Relaxed structures: CsNa2H3

One point defect at a time was put into CsNa2H3: H vacancy (4-fold site); Cs vacancy. The perfect cell has 30 atoms. Its lattice was held, and the atoms relaxed.

CsNa2H3 (Immm), relaxed in r2SCAN:
{"group": "Immm", "cell": {"a": 4.21, "b": 4.727, "c": 11.801}, "sites": [["Cs", "2a", 0, 0, 0], ["H", "2c", 0, 0, 0.5], ["H", "4j", 0, 0.5, 0.2747], ["Na", "4i", 0, 0, 0.3095]]}

CsNa2H3 (Immm), relaxed in PBEsol:
{"group": "Immm", "cell": {"a": 4.085, "b": 4.747, "c": 11.813}, "sites": [["Cs", "2a", 0, 0, 0], ["H", "2c", 0, 0, 0.5], ["H", "4j", 0, 0.5, 0.2826], ["Na", "4i", 0, 0, 0.3103]]}

CsNa2H3 (Immm), relaxed in r2SCAN+D4:
{"group": "Immm", "cell": {"a": 4.198, "b": 4.704, "c": 11.735}, "sites": [["Cs", "2a", 0, 0, 0], ["H", "2c", 0, 0, 0.5], ["H", "4j", 0, 0.5, 0.2741], ["Na", "4i", 0, 0, 0.3096]]}

A neutral H vacancy (4-fold site) in CsNa2H3 (Immm), 30-atom cell, spin-polarized, relaxed in r2SCAN:
29
Lattice="-6.3157 -2.3636 -5.9006 -6.3157 -2.3636 5.9006 -8.421 4.7271 0" pbc="T T T"
Na -8.434 -0.005 -3.654
Na -12.636 0.094 -3.661
H -8.418 -2.359 -3.226
H -12.63 2.386 -3.227
H -14.733 0.002 -2.658
H -10.543 0.003 -2.657
H -6.316 0 -2.671
Na -10.481 -2.368 -2.213
Na -6.32 -2.357 -2.241
Na -10.526 2.364 -2.236
Cs -12.636 -4.703 0.008
H -14.78 -2.363 0.021
H -10.483 -2.364 0.021
Cs -16.842 0 0
Cs -12.627 -0.025 0.008
Cs -8.44 0.012 -0.049
Cs -4.191 -0.012 -0.049
H -14.735 2.357 0.003
H -10.526 2.364 0.003
H -6.317 2.37 0.003
Na -10.513 -2.359 2.247
Na -14.732 2.269 2.24
Na -10.526 2.364 2.243
H -14.738 -0.022 2.674
H -10.53 -0.004 2.675
H -8.404 -2.367 3.243
H -12.635 2.361 3.243
Na -12.627 -0.007 3.66
Na -8.466 0.004 3.688

A neutral H vacancy (4-fold site) in CsNa2H3 (Immm), 30-atom cell, spin-polarized, relaxed in PBEsol:
29
Lattice="-6.1269 -2.3733 -5.9064 -6.1269 -2.3733 5.9064 -8.1692 4.7466 0" pbc="T T T"
Na -8.184 -0.006 -3.672
Na -12.261 0.097 -3.672
H -8.169 -2.369 -3.328
H -12.254 2.396 -3.326
H -14.292 0.001 -2.564
H -10.231 0.002 -2.568
H -6.127 0 -2.582
Na -10.17 -2.378 -2.206
Na -6.133 -2.362 -2.237
Na -10.211 2.373 -2.232
Cs -8.199 0.012 -0.058
Cs -4.055 -0.012 -0.058
Cs -12.253 -4.718 -0.008
H -14.339 -2.374 0.017
H -10.169 -2.372 0.017
H -6.125 -2.367 0.005
Cs -16.338 0 -0.005
Cs -12.254 -0.029 -0.008
H -10.211 2.373 -0.001
H -6.129 2.367 0.005
Na -10.197 -2.367 2.235
Na -14.289 2.276 2.234
Na -10.211 2.373 2.232
H -14.296 -0.022 2.58
H -10.211 -0.004 2.578
H -8.15 -2.375 3.338
H -12.258 2.372 3.343
Na -12.247 -0.011 3.67
Na -8.21 0.005 3.7

A neutral H vacancy (4-fold site) in CsNa2H3 (Immm), 30-atom cell, spin-polarized, relaxed in r2SCAN+D4:
29
Lattice="-6.2968 -2.3521 -5.8676 -6.2968 -2.3521 5.8676 -8.3957 4.7043 0" pbc="T T T"
Na -8.409 -0.005 -3.633
Na -12.597 0.091 -3.642
H -8.392 -2.349 -3.201
H -12.591 2.376 -3.203
H -14.687 0 -2.651
H -6.297 0 -2.665
H -10.513 0 -2.649
Na -10.454 -2.356 -2.201
Na -6.3 -2.345 -2.227
Na -10.495 2.352 -2.222
Cs -12.598 -4.68 0.012
H -14.735 -2.352 0.021
H -10.452 -2.353 0.021
Cs -16.791 0 -0.003
Cs -12.589 -0.024 0.012
Cs -8.415 0.012 -0.046
Cs -4.178 -0.012 -0.046
H -14.691 2.346 0.002
H -10.495 2.352 0.003
H -6.298 2.358 0.002
Na -10.481 -2.347 2.234
Na -14.689 2.261 2.226
Na -10.495 2.352 2.231
H -14.695 -0.024 2.664
H -10.499 -0.003 2.666
H -8.377 -2.352 3.219
H -12.599 2.353 3.216
Na -12.59 -0.007 3.64
Na -8.436 0.004 3.667

A neutral Cs vacancy in CsNa2H3 (Immm), 30-atom cell, relaxed in r2SCAN:
{"group": "C2/m", "cell": {"a": 13.487, "b": 11.801, "c": 9.657, "beta": 130.17}, "sites": [["Cs", "4i", 0.1011, 0.5, 0.3971], ["Cs", "4i", 0.2002, 0, 0.8104], ["H", "2b", 0, 0.5, 0], ["H", "4h", 0, 0.2687, 0.5], ["H", "4i", 0.1013, 0, 0.4185], ["H", "4i", 0.1881, 0.5, 0.7855], ["H", "8j", 0.1036, 0.244, 0.8979], ["H", "8j", 0.2012, 0.2759, 0.3042], ["Na", "4g", 0, 0.3075, 0], ["Na", "8j", 0.0956, 0.1838, 0.39], ["Na", "8j", 0.2088, 0.3165, 0.8018]]}

A neutral Cs vacancy in CsNa2H3 (Immm), 30-atom cell, relaxed in PBEsol:
{"group": "C2/m", "cell": {"a": 13.141, "b": 11.813, "c": 9.448, "beta": 128.67}, "sites": [["Cs", "4i", 0.1006, 0.5, 0.3961], ["Cs", "4i", 0.1996, 0, 0.8115], ["H", "2b", 0, 0.5, 0], ["H", "4h", 0, 0.2764, 0.5], ["H", "4i", 0.1021, 0, 0.4234], ["H", "4i", 0.1858, 0.5, 0.7834], ["H", "8j", 0.1038, 0.2371, 0.8974], ["H", "8j", 0.2008, 0.2822, 0.3039], ["Na", "4g", 0, 0.3088, 0], ["Na", "8j", 0.0956, 0.1833, 0.3907], ["Na", "8j", 0.2089, 0.3172, 0.8014]]}

A neutral Cs vacancy in CsNa2H3 (Immm), 30-atom cell, relaxed in r2SCAN+D4:
{"group": "C2/m", "cell": {"a": 13.444, "b": 11.735, "c": 9.624, "beta": 130.25}, "sites": [["Cs", "4i", 0.101, 0.5, 0.3971], ["Cs", "4i", 0.2004, 0, 0.8105], ["H", "2b", 0, 0.5, 0], ["H", "4h", 0, 0.2685, 0.5], ["H", "4i", 0.1011, 0, 0.4182], ["H", "4i", 0.1884, 0.5, 0.7856], ["H", "8j", 0.1035, 0.2442, 0.898], ["H", "8j", 0.2013, 0.276, 0.3044], ["Na", "4g", 0, 0.3073, 0], ["Na", "8j", 0.0955, 0.1838, 0.3896], ["Na", "8j", 0.209, 0.3164, 0.8018]]}
